Relaxed point defects in InGaTeO6 (P-31c)

Each is one defect in a periodic cell, named by the atoms that it adds and removes. Nearby atoms may have rearranged, and its site needn't be the most stable one. Unless it was free, the lattice is the bulk crystal's, which may come from another functional.

O in place of one In atom (Ga8In7O49Te8, charge +2, atomic moments summing to 0.8 μB), loosely relaxed in r2SCAN:
72
Lattice="-5.0809 -8.8003 0 5.0809 -8.8003 0 2.5404 -4.4002 9.194" pbc="T T T"
O -4.84 -9.115 0.726
O 1.634 -14.826 1.15
O 4.528 -10.223 1.146
O -3.563 -9.043 1.15
O -0.704 -13.122 1.204
O 1.646 -11.604 1.226
O 1.839 -8.762 1.155
O -1.021 -7.255 1.211
O 4.059 -7.092 1.175
O 1.597 -5.961 1.212
O -0.72 -4.308 1.246
O -0.884 -10.368 1.269
O 1.678 -2.932 1.334
Ga -0.065 -14.653 2.239
Te 2.544 -7.288 2.234
Te 0.031 -11.736 2.277
Ga 2.483 -10.201 2.319
Te -2.559 -7.231 2.33
Ga -0.001 -5.88 2.273
Ga -2.488 -10.365 2.399
Te 0.093 -3.001 2.377
O 0.891 -16.074 3.271
O 3.403 -14.726 3.345
O 0.774 -13.184 3.301
O 3.51 -11.55 3.254
O -1.893 -8.748 3.261
O 3.295 -8.748 3.266
O 0.916 -7.292 3.29
O -1.533 -11.677 3.405
O 0.873 -10.378 3.353
O 5.987 -10.412 3.406
O 3.378 -5.965 3.366
O 0.715 -4.424 3.431
In -2.488 -13.238 4.624
In 2.51 -13.165 4.628
In 0.031 -8.81 4.602
In 5.025 -8.785 4.606
O 1.819 -17.629 5.759
O -0.866 -16.011 5.79
O 1.579 -14.737 5.826
O 4.338 -13.233 5.824
O 1.659 -11.582 5.812
O 4.128 -10.372 5.802
O -0.946 -10.346 5.804
O 1.831 -8.812 5.832
O -0.9 -7.225 5.78
O -0.738 -13.212 5.891
O -3.369 -11.698 5.917
O 1.598 -5.909 5.888
Te 2.528 -19.023 6.842
Ga 2.512 -16.125 6.857
Te -0.018 -14.691 6.927
Te 5.04 -14.706 6.852
Ga 0.035 -11.738 6.887
Ga 5.054 -11.712 6.885
Te 2.541 -10.251 6.889
Ga 2.565 -7.322 6.934
O 0.926 -19.113 7.877
O 3.274 -17.641 7.921
O 0.92 -16.037 7.942
O 3.475 -14.759 7.934
O -1.668 -11.62 7.949
O 3.403 -11.624 7.935
O 0.928 -10.344 7.938
O 0.847 -7.214 7.937
O -1.552 -14.864 7.961
O 0.726 -13.237 7.971
O 5.793 -13.245 7.974
O 3.273 -8.857 7.957
In 0.016 -17.61 9.159
In 2.521 -13.215 9.165
In 0.008 -8.773 9.16

O in place of one In atom (Ga8In7O49Te8, charge -2, atomic moments summing to 0.9 μB), loosely relaxed in r2SCAN:
72
Lattice="-5.0809 -8.8003 0 5.0809 -8.8003 0 2.5404 -4.4002 9.194" pbc="T T T"
In 2.54 -13.213 0.027
In -0.011 -8.781 0.013
In 2.534 -4.399 0.01
O -0.738 -13.149 1.24
O 1.591 -11.659 1.242
O -0.86 -10.384 1.236
O -0.907 -7.228 1.246
O 1.683 -14.755 1.277
O 4.142 -10.475 1.292
O -3.184 -8.765 1.253
O 1.776 -8.745 1.269
O 4.085 -7.14 1.294
O 1.63 -5.959 1.259
O -0.739 -4.393 1.258
O 1.605 -2.89 1.286
Ga -0.019 -14.681 2.293
Te -0.006 -11.732 2.293
Ga 2.559 -10.265 2.293
Ga -2.564 -10.238 2.266
Te -2.537 -7.363 2.276
Te 2.549 -7.298 2.309
Ga -0.007 -5.861 2.325
Te -0.033 -2.932 2.307
O -1.604 -11.623 3.349
O 0.89 -10.401 3.349
O 0.953 -16.029 3.365
O 3.409 -14.805 3.364
O 0.703 -13.163 3.36
O 3.453 -11.693 3.419
O 5.956 -10.404 3.382
O -1.777 -8.758 3.387
O 3.238 -8.756 3.375
O 0.942 -7.232 3.385
O 3.378 -5.94 3.423
O 0.706 -4.357 3.389
In 0.013 -17.583 4.537
In -2.53 -13.172 4.599
In 2.518 -13.22 4.586
In 0.011 -8.826 4.561
O 1.827 -17.669 5.825
O -0.834 -16.055 5.788
O 1.613 -14.768 5.826
O -0.718 -13.248 5.845
O 1.652 -11.605 5.831
O -0.916 -10.336 5.788
O 4.111 -10.321 5.799
O -0.894 -7.226 5.79
O 4.364 -13.232 5.868
O -3.41 -11.643 5.874
O 1.799 -8.808 5.85
O 1.611 -5.908 5.9
Ga 5.06 -11.642 6.819
Te 2.59 -19.071 6.914
Ga 2.52 -16.163 6.875
Te 0.001 -14.699 6.902
Te 5.046 -14.735 6.854
Ga -0.017 -11.748 6.918
Te 2.516 -10.257 6.881
Ga 2.589 -7.316 6.929
O 0.93 -19.122 7.915
O 3.299 -17.596 7.938
O 0.923 -16.048 7.943
O 3.469 -14.759 7.935
O 0.788 -13.252 7.915
O 3.418 -11.606 7.917
O -1.584 -11.512 7.945
O 0.858 -7.232 7.937
O -1.496 -14.896 7.958
O 5.647 -13.183 8.032
O 0.947 -10.344 7.957
O 3.27 -8.863 7.951
O 6.878 -13.273 8.582

Ga in place of one O atom (Ga9In8O47Te8, charge +1), loosely relaxed in r2SCAN:
72
Lattice="-5.0809 -8.8003 0 5.0809 -8.8003 0 2.5404 -4.4002 9.194" pbc="T T T"
In 0.034 -17.511 0.052
In 2.483 -13.274 0.055
O 1.768 -8.798 1.087
O -0.864 -10.426 1.227
O -3.231 -8.753 1.241
O -0.931 -7.238 1.21
O 4.123 -7.203 1.231
O 1.652 -5.92 1.184
O -0.722 -4.342 1.208
O 1.607 -2.873 1.243
O 1.644 -14.806 1.258
O -0.751 -13.22 1.348
O 1.579 -11.69 1.252
O 4.216 -10.356 1.275
Te 2.438 -7.355 2.098
Ga -2.518 -10.271 2.243
Ga 2.513 -10.303 2.234
Te -0.001 -11.749 2.334
Te -2.508 -7.327 2.296
Ga -0.017 -5.841 2.277
Te 0.004 -2.933 2.295
Ga 0.009 -14.694 2.379
O 3.111 -8.733 3.246
O 0.972 -16.067 3.344
O 3.441 -14.773 3.335
O 3.486 -11.645 3.349
O 0.879 -10.377 3.339
O -1.805 -8.77 3.345
O 0.926 -7.261 3.293
O 0.748 -4.371 3.347
O 0.934 -1.623 3.345
O 0.731 -13.175 3.394
O -1.604 -11.613 3.363
O 3.333 -6.144 3.472
In 0.248 -17.733 4.647
In 2.585 -13.193 4.611
In -2.56 -13.079 4.627
In -0.039 -8.822 4.573
Ga 3.212 -7.577 4.924
O 1.724 -14.705 5.819
O 4.479 -13.254 5.789
O -0.793 -13.073 5.791
O 1.686 -11.572 5.806
O 4.167 -10.437 5.848
O 1.87 -8.764 5.832
O -0.798 -7.228 5.846
O 1.936 -17.611 5.866
O -3.405 -11.538 5.859
O -0.903 -10.293 5.873
O 1.799 -6.101 5.925
Te -0.038 -14.674 6.789
Te 2.59 -19.039 6.95
Ga 2.564 -16.079 6.921
Te 5.119 -14.674 6.876
Ga 0.018 -11.711 6.859
Ga 5.116 -11.747 6.934
Te 2.582 -10.28 6.881
Ga 2.493 -7.243 7.563
O 3.525 -14.71 7.923
O 5.891 -13.258 7.912
O 0.704 -13.235 7.868
O 0.987 -10.296 7.927
O 3.37 -8.825 7.934
O 0.961 -19.138 7.969
O 3.282 -17.604 8.006
O 0.956 -16.01 7.979
O -1.617 -11.564 7.993
O 3.421 -11.627 7.956
O 0.761 -7.21 8.092
O -1.604 -14.663 8.196
In 2.452 -13.236 9.121
In 0.127 -17.535 9.185

Ga in place of one O atom (Ga9In8O47Te8, charge +3), loosely relaxed in r2SCAN:
72
Lattice="-5.0809 -8.8003 0 5.0809 -8.8003 0 2.5404 -4.4002 9.194" pbc="T T T"
In -2.373 -13.155 0
In -5.017 -8.723 0.002
In 2.449 -13.28 0.051
O -0.871 -16.006 1.249
O -0.829 -10.438 1.185
O -3.218 -8.754 1.219
O 1.856 -8.825 1.195
O 1.673 -5.976 1.209
O -0.734 -4.361 1.199
O 1.607 -2.888 1.176
O 1.667 -14.819 1.297
O 1.635 -11.677 1.275
O 4.254 -10.325 1.306
O -0.87 -7.291 1.265
O -0.707 -13.221 1.352
Te 2.556 -7.357 2.096
Ga -2.497 -10.292 2.162
Te 0.045 -11.734 2.32
Ga 2.569 -10.31 2.314
Te -2.498 -7.353 2.31
Ga 0.003 -5.863 2.274
Te 0.023 -2.965 2.265
Ga 0.057 -14.669 2.425
O -1.565 -11.58 3.329
O -4.081 -10.504 3.319
O 0.907 -10.347 3.35
O -1.831 -8.809 3.339
O 0.768 -4.401 3.316
O 0.953 -16.11 3.38
O 0.76 -13.151 3.412
O 3.542 -11.632 3.378
O 1.083 -7.306 3.431
O -1.61 -6.015 3.355
O 3.298 -8.647 3.474
O 3.359 -6.087 3.489
In 0.245 -17.809 4.509
In 2.595 -13.191 4.609
In -2.561 -12.965 4.586
In -0.134 -8.885 4.587
Ga 2.558 -7.309 4.827
O 1.866 -17.621 5.845
O 1.655 -14.738 5.759
O 4.445 -13.22 5.797
O -0.8 -13.145 5.773
O 1.696 -11.525 5.789
O -0.807 -7.222 5.841
O 1.649 -20.322 5.855
O -0.928 -10.337 5.873
O 4.186 -10.275 5.851
O 1.868 -8.663 5.944
O 1.733 -5.97 5.892
Te -0.086 -14.744 6.692
Ga 2.53 -16.082 6.88
Te 5.081 -14.651 6.887
Ga 0.022 -11.751 6.863
Ga 5.112 -11.726 6.922
Te 2.583 -10.263 6.9
Te 2.566 -19.035 6.95
Ga 2.474 -7.329 7.71
O 0.682 -13.305 7.802
O 0.869 -16.02 7.886
O 3.473 -14.708 7.905
O 5.87 -13.25 7.923
O 3.43 -11.632 7.925
O 0.978 -10.307 7.928
O 0.961 -19.159 7.992
O 3.25 -17.588 7.984
O -1.618 -11.567 7.978
O 3.375 -8.88 8.016
O -1.588 -14.689 8.073
O 0.732 -7.178 8.111
In 2.438 -13.239 9.096

Ga in place of one O atom (Ga9In8O47Te8, charge +5), loosely relaxed in r2SCAN:
72
Lattice="-5.0809 -8.8003 0 5.0809 -8.8003 0 2.5404 -4.4002 9.194" pbc="T T T"
In 0.025 -17.523 0.004
In -2.399 -13.221 0.044
In 0.075 -8.802 0.029
In 2.438 -13.259 0.062
O 1.611 -2.891 1.13
O -0.828 -10.443 1.162
O -3.267 -8.764 1.205
O 1.923 -8.838 1.179
O 1.652 -6.006 1.204
O -0.739 -4.371 1.185
O -0.859 -15.979 1.25
O 1.648 -14.811 1.29
O 1.633 -11.67 1.277
O 4.274 -10.321 1.296
O -0.888 -7.285 1.274
O -0.718 -13.225 1.361
Ga -2.503 -10.303 2.133
Te 2.579 -7.35 2.083
Te 0.033 -2.984 2.237
Te 0.041 -11.733 2.316
Ga 2.585 -10.319 2.322
Te -2.53 -7.354 2.288
Ga -0.032 -5.867 2.282
Ga 0.059 -14.66 2.441
O -1.558 -11.58 3.341
O -4.057 -10.556 3.305
O 0.904 -10.339 3.34
O -1.887 -8.826 3.31
O 0.773 -4.42 3.292
O 0.935 -16.108 3.392
O 3.431 -14.828 3.368
O 0.743 -13.144 3.431
O 3.56 -11.625 3.367
O 1.013 -7.348 3.368
O 3.266 -8.639 3.478
O 3.322 -6.104 3.544
In 0.245 -17.854 4.441
In -0.218 -8.932 4.534
In 2.6 -13.167 4.565
In -2.551 -12.983 4.569
Ga 2.33 -7.329 4.742
O 1.846 -17.641 5.826
O 1.566 -14.728 5.802
O 4.432 -13.244 5.781
O 1.698 -11.524 5.815
O 4.2 -10.287 5.823
O -0.799 -7.244 5.822
O -0.717 -13.235 5.874
O -3.414 -11.56 5.853
O -0.955 -10.359 5.86
O 1.753 -5.978 5.903
O 1.914 -8.628 5.989
Ga 2.558 -16.133 6.818
Te 5.067 -14.662 6.888
Ga 5.115 -11.744 6.884
Ga 0.052 -11.602 6.908
Te 2.628 -10.264 6.905
Te 2.54 -19.052 6.953
Te 0.13 -14.471 7.015
Ga 2.455 -7.378 7.643
O 0.792 -16.044 7.8
O 3.433 -14.721 7.873
O 5.867 -13.259 7.911
O 3.468 -11.63 7.925
O 1.01 -10.233 7.926
O 0.947 -19.173 7.985
O 3.225 -17.594 7.972
O -1.52 -14.735 7.957
O 0.796 -13.085 8.027
O -1.611 -11.58 7.971
O 3.422 -8.876 8.005
O 0.74 -7.149 8.127

Ga in place of one O atom (Ga9In8O47Te8, charge -1), loosely relaxed in r2SCAN:
72
Lattice="-5.0809 -8.8003 0 5.0809 -8.8003 0 2.5404 -4.4002 9.194" pbc="T T T"
In -0.041 -17.522 0.007
In 2.489 -13.259 0.027
O 1.709 -8.788 1.096
O 1.641 -14.791 1.219
O 1.547 -11.675 1.244
O -0.894 -10.414 1.219
O -3.27 -8.748 1.22
O -0.942 -7.24 1.196
O 4.106 -7.196 1.187
O 1.627 -5.893 1.173
O -0.724 -4.356 1.245
O -0.768 -13.198 1.305
O 4.202 -10.361 1.29
O 1.586 -2.886 1.266
Te 2.426 -7.333 2.07
Ga -2.551 -10.265 2.227
Ga 2.484 -10.294 2.218
Ga -0.005 -14.692 2.317
Te -0.034 -11.741 2.317
Te -2.523 -7.326 2.264
Ga -0.032 -5.839 2.296
Te -0.021 -2.938 2.318
O 3.071 -8.723 3.196
O 0.969 -16.049 3.302
O 3.41 -14.769 3.317
O 3.447 -11.629 3.341
O 0.838 -10.373 3.331
O -1.829 -8.778 3.313
O 0.915 -7.235 3.28
O 0.709 -13.177 3.357
O -1.635 -11.634 3.351
O 3.372 -6.129 3.357
O 0.728 -4.37 3.395
O 0.916 -1.619 3.352
In 2.516 -13.18 4.611
In -0.071 -8.814 4.595
In 0.251 -17.717 4.66
In -2.515 -13.158 4.653
Ga 3.293 -7.603 4.885
O 1.696 -14.732 5.805
O -0.72 -13.076 5.766
O 1.654 -11.554 5.805
O 1.861 -8.818 5.755
O -0.964 -7.327 5.779
O 2.376 -6.283 5.764
O 1.913 -17.67 5.858
O 4.209 -13.08 5.85
O -3.416 -11.6 5.868
O 4.156 -10.41 5.873
O -0.932 -10.337 5.856
Te -0.042 -14.709 6.784
Te 5.058 -14.627 6.777
Te 2.574 -19.079 6.944
Ga 2.556 -16.123 6.904
Ga 0.019 -11.721 6.864
Te 2.552 -10.246 6.864
Ga 5.065 -11.73 6.972
Ga 2.425 -7.169 7.516
O 3.49 -14.734 7.902
O 0.705 -13.254 7.863
O 0.956 -10.301 7.914
O 3.341 -8.766 7.885
O 0.943 -19.107 7.957
O 3.259 -17.652 8.003
O 0.978 -16.02 7.996
O 5.805 -13.115 8.034
O -1.618 -11.59 7.987
O 3.365 -11.545 8.009
O 0.753 -7.293 8.149
O -1.6 -14.665 8.24
In 2.458 -13.24 9.076
In 0.079 -17.52 9.152

Ga in place of one O atom (Ga9In8O47Te8, charge +2, atomic moments summing to 0.9 μB), loosely relaxed in r2SCAN:
72
Lattice="-5.0809 -8.8003 0 5.0809 -8.8003 0 2.5404 -4.4002 9.194" pbc="T T T"
In 2.469 -13.268 0.064
O 1.815 -8.902 1.095
O 1.602 -5.913 1.109
O -0.797 -15.986 1.158
O -0.834 -10.437 1.204
O -3.213 -8.755 1.226
O -0.738 -4.371 1.227
O 1.612 -2.877 1.199
O 1.658 -14.796 1.312
O 1.647 -11.678 1.294
O 4.256 -10.323 1.331
O -0.89 -7.285 1.27
O -0.728 -13.213 1.368
Te 2.541 -7.355 1.908
Ga -2.498 -10.291 2.189
Te 0.053 -11.733 2.326
Te -2.515 -7.338 2.312
Ga 0.006 -5.878 2.317
Te 0.024 -2.973 2.275
Ga 2.581 -10.282 2.356
Ga 0.011 -14.674 2.455
O -4.081 -10.514 3.337
O 0.782 -4.403 3.329
O 0.943 -16.104 3.383
O 3.45 -14.812 3.37
O 0.758 -13.149 3.421
O -1.546 -11.559 3.354
O 3.545 -11.649 3.392
O 0.907 -10.343 3.356
O -1.865 -8.8 3.35
O 3.336 -8.716 3.543
O 0.953 -7.322 3.452
O 3.397 -6.022 3.597
In 0.215 -17.81 4.505
In 2.594 -13.189 4.614
In -2.511 -12.99 4.587
In -0.161 -8.875 4.577
Ga 2.456 -7.343 4.654
O 1.691 -14.721 5.78
O 4.459 -13.237 5.801
O -0.775 -13.118 5.802
O 1.703 -11.521 5.797
O 1.851 -17.626 5.853
O -3.408 -11.543 5.86
O -0.921 -10.321 5.883
O 4.199 -10.306 5.86
O 1.879 -8.663 5.922
O -0.817 -7.228 5.865
O 1.755 -6.043 5.921
Te -0.069 -14.743 6.694
Ga 2.535 -16.088 6.889
Te 5.078 -14.662 6.905
Ga 0.036 -11.741 6.875
Ga 5.12 -11.734 6.914
Te 2.595 -10.254 6.899
Te 2.569 -19.039 6.956
Ga 2.463 -7.297 7.534
O 0.69 -13.301 7.819
O 0.91 -16.001 7.921
O 3.478 -14.715 7.92
O 5.887 -13.253 7.914
O 3.432 -11.637 7.922
O 0.99 -10.297 7.933
O 0.956 -19.152 7.985
O 3.257 -17.596 7.993
O -1.603 -11.561 7.981
O 3.371 -8.837 7.974
O -1.579 -14.711 8.087
O 0.752 -7.177 8.12
In 2.423 -13.25 9.101
In 0.149 -17.52 9.179
In -2.444 -13.153 9.186

Ga in place of one O atom (Ga9In8O47Te8, charge +4, atomic moments summing to 0.7 μB), loosely relaxed in r2SCAN:
72
Lattice="-5.0809 -8.8003 0 5.0809 -8.8003 0 2.5404 -4.4002 9.194" pbc="T T T"
In 0.049 -17.517 0.007
In -2.383 -13.184 0.018
In 2.443 -13.276 0.058
O -0.825 -10.441 1.178
O -3.241 -8.756 1.217
O 1.88 -8.832 1.178
O 1.663 -5.987 1.202
O -0.731 -4.365 1.183
O 1.609 -2.893 1.155
O -0.865 -15.992 1.25
O 1.653 -14.816 1.299
O 1.634 -11.678 1.276
O 4.263 -10.323 1.301
O -0.883 -7.289 1.265
O -0.716 -13.226 1.362
Ga -2.498 -10.297 2.144
Te 2.564 -7.355 2.079
Te 0.043 -11.735 2.32
Ga 2.575 -10.316 2.314
Te -2.514 -7.352 2.303
Ga -0.016 -5.863 2.27
Te 0.028 -2.976 2.25
Ga 0.054 -14.665 2.442
O -1.562 -11.578 3.335
O -4.068 -10.531 3.308
O 0.906 -10.345 3.344
O -1.861 -8.817 3.329
O 0.771 -4.413 3.303
O 0.942 -16.108 3.392
O 3.454 -14.819 3.358
O 0.75 -13.149 3.425
O 3.551 -11.631 3.369
O 1.035 -7.332 3.386
O 3.274 -8.644 3.471
O 3.333 -6.106 3.524
In 0.249 -17.836 4.473
In 2.603 -13.177 4.587
In -2.553 -12.974 4.58
In -0.181 -8.921 4.565
Ga 2.393 -7.334 4.763
O 1.852 -17.627 5.845
O 1.648 -14.723 5.784
O -0.771 -13.163 5.815
O 4.45 -13.232 5.788
O 1.698 -11.526 5.798
O 4.192 -10.28 5.829
O -0.797 -7.231 5.832
O -3.425 -11.536 5.854
O -0.943 -10.352 5.874
O 1.863 -8.663 5.949
O 1.763 -5.984 5.908
Te 0.017 -14.617 6.835
Ga 2.554 -16.106 6.857
Te 5.081 -14.655 6.889
Ga 0.04 -11.685 6.89
Ga 5.113 -11.734 6.906
Te 2.601 -10.259 6.891
Te 2.551 -19.044 6.956
Ga 2.468 -7.332 7.699
O 0.868 -16.017 7.883
O 3.465 -14.713 7.894
O 5.875 -13.254 7.917
O 0.733 -13.216 7.893
O 3.448 -11.623 7.921
O 0.996 -10.276 7.928
O 0.953 -19.166 7.992
O 3.241 -17.592 7.98
O -1.613 -11.567 7.981
O 3.406 -8.862 7.981
O -1.558 -14.698 8.055
O 0.733 -7.17 8.118
In 2.519 -13.221 9.151

Ga in place of one Te atom (Ga9In8O48Te7, charge -3), loosely relaxed in r2SCAN:
72
Lattice="-5.0809 -8.8003 0 5.0809 -8.8003 0 2.5404 -4.4002 9.194" pbc="T T T"
In 2.532 -4.406 0.036
In 2.522 -13.288 0.077
In -4.996 -8.782 0.084
In -0.057 -8.726 0.075
O 1.644 -14.753 1.211
O -0.74 -13.178 1.25
O 1.598 -11.646 1.246
O -0.868 -10.419 1.216
O 4.204 -10.395 1.247
O -3.286 -8.803 1.214
O 1.819 -8.758 1.245
O -0.895 -7.241 1.209
O 4.111 -7.234 1.215
O 1.657 -5.974 1.249
O -0.696 -4.342 1.212
O 1.618 -2.852 1.247
Ga 0.107 -14.726 2.296
Te -0.019 -11.744 2.297
Ga 2.538 -10.268 2.297
Ga -2.537 -10.144 2.297
Ga -2.54 -7.333 2.297
Te 2.542 -7.312 2.298
Ga -0.105 -5.927 2.296
Te 0.019 -2.943 2.296
O -1.622 -11.652 3.343
O 3.486 -11.645 3.348
O 0.875 -10.393 3.348
O 3.261 -8.762 3.347
O 3.42 -5.971 3.345
O 0.735 -4.378 3.344
O 0.895 -16.044 3.379
O 3.443 -14.754 3.384
O 0.704 -13.143 3.378
O 5.953 -10.423 3.378
O -1.792 -8.8 3.383
O 0.972 -7.231 3.382
In 0.058 -17.536 4.508
In 2.576 -13.286 4.518
In -0.085 -8.771 4.516
In 2.531 -4.405 4.557
O -0.896 -16.022 5.845
O -0.75 -13.247 5.83
O -3.408 -11.613 5.837
O 1.695 -11.65 5.805
O -0.928 -10.354 5.84
O 4.169 -10.32 5.809
O 1.784 -8.839 5.811
O 1.809 -17.632 5.862
O 1.593 -14.758 5.863
O 4.372 -13.229 5.87
O -0.873 -7.196 5.887
O 1.594 -5.946 5.861
Te 2.55 -10.272 6.846
Te 2.551 -19.061 6.892
Ga 2.538 -16.12 6.914
Te -0.019 -14.678 6.892
Te 5.08 -14.656 6.942
Ga 0.01 -11.742 6.873
Ga 5.095 -11.725 6.893
Ga 2.516 -7.348 6.893
O 0.942 -19.145 7.949
O 3.271 -17.628 7.946
O -1.62 -14.765 7.94
O 0.717 -13.242 7.923
O -1.664 -11.617 7.924
O 3.431 -11.6 7.917
O 0.952 -10.358 7.899
O 3.269 -8.846 7.925
O 0.855 -16.027 7.956
O 3.46 -14.707 7.982
O 5.849 -13.23 7.977
O 0.859 -7.236 7.976

Ga in place of one Te atom (Ga9In8O48Te7, charge -2, atomic moments summing to 0.8 μB), relaxed in r2SCAN:
72
Lattice="-5.0809 -8.8003 0 5.0809 -8.8003 0 2.5404 -4.4002 9.194" pbc="T T T"
In 2.534 -4.402 0.029
In 2.525 -13.248 0.055
In -5.036 -8.794 0.056
In -0.025 -8.757 0.051
O 1.668 -14.73 1.233
O -0.738 -13.175 1.246
O 1.593 -11.639 1.242
O -0.875 -10.41 1.222
O 4.203 -10.399 1.244
O -3.325 -8.786 1.248
O 1.823 -8.759 1.244
O -0.885 -7.284 1.242
O 4.119 -7.235 1.218
O 1.656 -5.974 1.249
O -0.701 -4.35 1.217
O 1.619 -2.847 1.248
Ga 0.084 -14.712 2.287
Te -0.018 -11.742 2.297
Ga 2.539 -10.267 2.297
Ga -2.539 -10.169 2.302
Ga -2.536 -7.324 2.297
Te 2.541 -7.313 2.298
Ga -0.085 -5.914 2.3
Te 0.018 -2.942 2.296
O 0.887 -16.083 3.347
O -1.619 -11.648 3.348
O 3.488 -11.64 3.35
O 3.425 -5.973 3.344
O 0.736 -4.376 3.346
O 3.414 -14.727 3.356
O 0.707 -13.151 3.372
O 0.877 -10.398 3.352
O 5.956 -10.414 3.374
O -1.757 -8.786 3.354
O 3.257 -8.76 3.35
O 0.963 -7.232 3.378
In 0.026 -17.565 4.537
In 2.566 -13.246 4.539
In -0.046 -8.788 4.541
In 2.536 -4.404 4.564
O 1.825 -17.639 5.83
O -0.896 -16.021 5.841
O 1.582 -14.759 5.838
O -0.748 -13.241 5.845
O -3.4 -11.618 5.843
O 1.686 -11.645 5.83
O -0.921 -10.357 5.849
O 4.159 -10.332 5.82
O 1.787 -8.846 5.828
O 4.368 -13.225 5.857
O -0.875 -7.191 5.851
O 1.599 -5.947 5.853
Te 2.552 -19.061 6.892
Ga 2.538 -16.123 6.888
Te -0.019 -14.679 6.893
Te 5.079 -14.657 6.918
Ga 0.009 -11.743 6.897
Ga 5.096 -11.725 6.893
Te 2.549 -10.275 6.87
Ga 2.52 -7.346 6.894
O 0.941 -19.136 7.942
O 3.272 -17.621 7.936
O 0.862 -16.031 7.941
O -1.619 -14.766 7.946
O 0.713 -13.252 7.948
O 3.434 -11.606 7.931
O 0.957 -10.366 7.938
O 3.271 -8.844 7.935
O 3.46 -14.72 7.957
O 5.835 -13.233 7.967
O -1.662 -11.603 7.951
O 0.855 -7.231 7.961

Te in place of one O atom (Ga8In8O47Te9, charge +2), loosely relaxed in r2SCAN:
72
Lattice="-5.0809 -8.8003 0 5.0809 -8.8003 0 2.5404 -4.4002 9.194" pbc="T T T"
In 0.015 -17.578 0.011
In 2.509 -13.246 0.025
O 1.777 -8.845 1.118
O 1.696 -14.832 1.219
O -0.833 -10.472 1.189
O 4.239 -10.393 1.238
O -3.226 -8.788 1.205
O 4.134 -7.227 1.235
O -0.706 -4.427 1.182
O 1.606 -2.896 1.15
O -0.751 -13.232 1.33
O 1.603 -11.715 1.265
O -0.885 -7.284 1.251
O 1.706 -5.948 1.258
Ga -2.473 -10.318 2.147
Te 2.466 -7.428 2.123
Te 0.009 -3.006 2.206
Ga 0.081 -14.706 2.277
Te 0.017 -11.776 2.339
Ga 2.533 -10.342 2.255
Te -2.492 -7.365 2.279
Ga 0.008 -5.893 2.33
O 3.198 -8.78 3.238
O 1.02 -1.766 3.242
O 0.993 -16.117 3.309
O 3.441 -14.811 3.343
O -1.602 -11.655 3.346
O 3.536 -11.664 3.321
O 0.882 -10.4 3.349
O -1.819 -8.822 3.343
O 0.981 -7.276 3.329
O 0.756 -4.391 3.324
O 0.749 -13.216 3.379
O 3.497 -6.141 3.544
In 0.516 -17.971 4.549
In 2.579 -13.173 4.587
In -0.043 -8.802 4.61
In -2.636 -13.011 4.675
Te 3.737 -7.415 5.072
O 1.618 -20.234 5.849
O 1.67 -14.659 5.842
O -0.798 -13.099 5.835
O 4.355 -13.142 5.84
O 1.666 -11.6 5.845
O 4.125 -10.337 5.841
O 1.976 -17.584 5.906
O -0.934 -10.306 5.906
O -0.862 -7.159 5.871
O 1.58 -5.866 5.939
O 1.643 -8.831 5.973
Te 0.003 -14.574 6.841
Ga 2.557 -16.052 6.927
Te 5.027 -14.568 6.906
Ga 0.009 -11.678 6.896
Te 2.518 -10.258 6.897
Te 2.589 -19.019 7.007
Ga 5.06 -11.664 6.952
Ga 2.343 -7.26 7.303
O 0.846 -15.999 7.877
O 0.683 -13.2 7.945
O 3.325 -8.77 7.886
O 0.943 -19.091 7.981
O 3.253 -17.576 8.047
O -1.61 -14.713 7.995
O 3.44 -14.674 7.96
O 5.799 -13.158 7.973
O -1.66 -11.595 8
O 3.408 -11.548 8
O 0.96 -10.365 8.019
O 0.713 -7.113 8.101
In 0.069 -17.559 9.174
In 2.478 -13.192 9.153

Te in place of one O atom (Ga8In8O47Te9, charge +4), loosely relaxed in r2SCAN:
72
Lattice="-5.0809 -8.8003 0 5.0809 -8.8003 0 2.5404 -4.4002 9.194" pbc="T T T"
O 1.861 -8.818 1.145
O -0.688 -4.31 1.128
O 1.501 -2.929 1.094
O -0.865 -15.962 1.21
O 1.646 -11.696 1.237
O 4.294 -10.479 1.195
O -0.823 -10.42 1.151
O -3.244 -8.727 1.216
O 1.684 -5.99 1.232
O 1.678 -14.812 1.281
O -0.692 -13.218 1.309
O -0.849 -7.3 1.281
Ga -2.503 -10.282 2.059
Te 2.588 -7.387 2.097
Ga 2.561 -10.321 2.244
Te 0.046 -11.73 2.276
Te -2.495 -7.336 2.303
Ga 0.03 -5.891 2.263
Ga 0.069 -14.649 2.4
Te 0.003 -3.003 2.392
O -1.602 -11.576 3.232
O -4.056 -10.508 3.287
O 0.901 -10.359 3.299
O -1.871 -8.816 3.316
O 3.389 -8.772 3.267
O -1.59 -5.988 3.329
O 0.781 -4.435 3.342
O 0.96 -16.076 3.381
O 0.743 -13.135 3.396
O 3.505 -11.644 3.4
O 3.381 -6.078 3.44
O 1.168 -7.355 3.486
In 0.284 -17.809 4.472
In -0.186 -8.908 4.533
In -2.489 -12.905 4.572
In 2.553 -13.215 4.66
Te 2.735 -7.364 5.123
O 1.679 -5.888 5.733
O 1.615 -20.308 5.807
O 1.837 -17.589 5.84
O 1.653 -14.717 5.83
O 4.421 -13.257 5.838
O -0.797 -13.116 5.797
O 1.705 -11.543 5.839
O -0.963 -10.349 5.827
O 4.142 -10.219 5.833
O 1.632 -8.843 5.791
O -0.797 -7.22 5.854
Te -0.094 -14.706 6.819
Te 2.544 -19.028 6.898
Ga 2.524 -16.056 6.898
Te 5.102 -14.691 6.937
Ga 0.025 -11.733 6.851
Ga 5.076 -11.745 6.879
Te 2.556 -10.228 6.929
O 0.954 -19.201 7.95
O 3.206 -17.588 7.95
O 0.667 -13.265 7.876
O 5.89 -13.255 7.903
O 3.445 -11.576 7.944
O 3.358 -8.76 7.91
O 0.889 -16.013 7.972
O 3.513 -14.743 7.967
O -1.607 -11.501 7.951
O 0.963 -10.311 7.958
O 0.835 -7.267 8.017
O -1.691 -14.617 8.094
Ga 2.544 -7.292 8.784
In 0.198 -17.634 9.146
In 2.475 -13.217 9.078
In 2.616 -21.803 9.151
In 4.93 -17.688 9.172
